Relaxed structures: R-3c GaF3(11-20) on R-3c TeO3(11-20)

1 cell of GaF3(11-20) on 1 of TeO3(11-20), with [1-10-1] along [1-10-1]; the film is strained by +1.1% and −1.1% in the plane and +0.5% along its normal. The learned potential PET-MAD placed the film on the substrate, for up to three pairs of terminations. DFT then relaxed up to 6 Å on each side of the interface, with the rest of the substrate held and the rest of the film rigid, and the same atoms of each slab alone.

The interface (48 F, 16 Ga, 48 O and 16 Te atoms), relaxed in r2SCAN+rVV10:
128
Lattice="5.1811 0 0 0.579 7.096 0 0 0 53.76" pbc="T T F"
O 2.019 4.257 7.121
O 4.05 6.38 7.134
O 2.733 1.771 7.857
Te 2.809 3.589 8.579
Te 3.241 7.051 8.58
O 0.915 0.445 9.284
O 4.555 3.103 9.283
O 3.019 5.32 9.467
O 3.601 0.578 10.121
O 1.87 2.97 10.122
O 5.611 5.321 10.241
Te 5.442 3.556 10.977
Te 0.605 7.085 10.976
O 5.324 1.774 11.679
O 3.806 4.053 11.83
O 2.241 6.593 11.831
O 1.24 4.075 12.555
O 4.812 6.572 12.558
O 2.736 1.774 12.722
Te 2.591 0 13.447
Te 2.88 3.548 13.447
O 3.025 5.322 14.134
O 0.972 0.499 14.325
O 4.499 3.049 14.325
O 3.562 0.499 15.011
O 1.908 3.049 15.011
O 0.434 5.322 15.202
Te 0 0 15.889
Te 0.29 3.548 15.889
O 0.145 1.774 16.575
O 3.852 4.047 16.766
O 2.198 6.597 16.766
O 1.261 4.047 17.453
O 4.788 6.597 17.453
O 2.735 1.774 17.644
Te 2.591 0 18.33
Te 2.88 3.548 18.33
O 3.025 5.322 19.017
O 0.972 0.499 19.208
O 4.499 3.049 19.208
O 3.562 0.499 19.894
O 1.908 3.049 19.894
O 0.434 5.322 20.085
Te 0 0 20.772
Te 0.29 3.548 20.772
O 0.145 1.774 21.466
O 3.838 4.045 21.656
O 2.212 6.599 21.656
O 1.238 4.055 22.352
O 4.811 6.589 22.352
O 2.735 1.774 22.536
Te 2.85 3.55 23.233
Te 3.199 7.094 23.232
O 3.025 5.322 23.925
O 0.996 0.528 24.074
O 4.475 3.021 24.073
O 3.597 0.48 24.83
O 1.874 3.068 24.83
O 0.434 5.323 24.982
Te 5.376 3.551 25.656
Te 0.673 7.093 25.656
O 0.145 1.775 26.384
O 3.905 4.08 26.605
O 2.145 6.564 26.605
F 1.283 3.983 27.24
F 4.767 6.663 27.241
F 2.735 1.774 27.563
Ga 2.46 0.003 28.149
Ga 3.011 3.546 28.148
F 3.024 5.323 28.808
F 0.929 0.506 29.096
F 4.541 3.042 29.096
F 3.549 0.418 29.662
F 1.922 3.133 29.663
F 0.436 5.323 29.975
Ga 5.139 0.004 30.613
Ga 0.331 3.546 30.613
F 0.145 1.775 31.249
F 3.898 4 31.509
F 2.151 6.645 31.51
F 1.3 4.02 32.142
F 4.749 6.625 32.142
F 2.735 1.775 32.399
Ga 2.591 0.001 33.04
Ga 2.88 3.549 33.039
F 3.025 5.323 33.687
F 0.988 0.476 33.925
F 4.482 3.075 33.925
F 3.579 0.476 34.581
F 1.892 3.074 34.581
F 0.434 5.323 34.819
Ga 0 0.001 35.466
Ga 0.29 3.549 35.466
F 0.145 1.775 36.113
F 3.868 4.024 36.352
F 2.181 6.623 36.352
F 1.278 4.024 37.007
F 4.772 6.622 37.007
F 2.735 1.775 37.245
Ga 2.591 0.001 37.893
Ga 2.88 3.549 37.893
F 3.025 5.323 38.54
F 0.988 0.476 38.779
F 4.482 3.075 38.779
F 3.579 0.476 39.434
F 1.892 3.074 39.434
F 0.434 5.323 39.672
Ga 0 0.001 40.32
Ga 0.29 3.549 40.32
F 0.146 1.774 40.955
F 3.866 4.003 41.218
F 2.178 6.637 41.228
F 1.27 4.009 41.864
F 4.791 6.649 41.875
F 2.723 1.771 42.159
Ga 2.852 3.555 42.761
Ga 3.2 7.086 42.764
F 3.041 5.319 43.375
F 4.432 3.051 43.623
F 1.057 0.482 43.667
F 0.46 5.327 44.333
F 3.559 0.385 44.386
F 1.905 3.175 44.379
Ga 5.418 3.59 45.117
Ga 0.613 7.071 45.145
F 0.166 1.784 45.725
F 4.533 4.22 46.459
F 1.247 6.398 46.595

The strained slab of R-3c GaF3(11-20) alone (48 F and 16 Ga atoms), relaxed in r2SCAN+rVV10:
64
Lattice="5.1811 0 0 0.579 7.096 0 0 0 33.6" pbc="T T F"
F 1.994 4.231 6.952
F 4.072 6.421 6.962
F 2.734 1.777 7.721
Ga 2.836 3.582 8.312
Ga 3.214 7.068 8.314
F 0.964 0.376 9.053
F 4.506 3.176 9.052
F 3.023 5.325 9.104
F 3.625 0.495 9.809
F 1.845 3.06 9.807
F 5.613 5.324 10.064
Ga 5.446 3.558 10.674
Ga 0.603 7.089 10.674
F 0.145 1.775 11.275
F 3.86 3.998 11.567
F 2.189 6.647 11.567
F 1.278 4.003 12.219
F 4.771 6.643 12.218
F 2.735 1.774 12.48
Ga 2.59 0 13.112
Ga 2.88 3.548 13.111
F 3.025 5.322 13.759
F 0.988 0.475 13.997
F 4.482 3.074 13.997
F 3.578 0.475 14.652
F 1.891 3.073 14.653
F 5.615 5.322 14.891
Ga 0 0 15.538
Ga 0.289 3.548 15.538
F 0.144 1.774 16.186
F 3.868 4.023 16.424
F 2.181 6.622 16.424
F 1.277 4.023 17.079
F 4.771 6.621 17.079
F 2.735 1.774 17.317
Ga 2.59 0 17.965
Ga 2.88 3.548 17.965
F 3.025 5.322 18.612
F 0.988 0.475 18.851
F 4.482 3.074 18.851
F 3.578 0.475 19.506
F 1.891 3.073 19.506
F 5.615 5.322 19.744
Ga 0 0 20.392
Ga 0.289 3.548 20.392
F 0.145 1.774 21.027
F 3.866 4.002 21.29
F 2.177 6.636 21.3
F 1.269 4.008 21.936
F 4.791 6.648 21.947
F 2.723 1.77 22.231
Ga 2.851 3.554 22.833
Ga 3.199 7.085 22.836
F 3.04 5.318 23.447
F 1.056 0.481 23.739
F 4.432 3.05 23.695
F 0.46 5.327 24.405
F 3.558 0.384 24.458
F 1.904 3.174 24.451
Ga 5.418 3.589 25.189
Ga 0.613 7.07 25.217
F 0.166 1.783 25.797
F 4.532 4.219 26.531
F 1.246 6.397 26.667
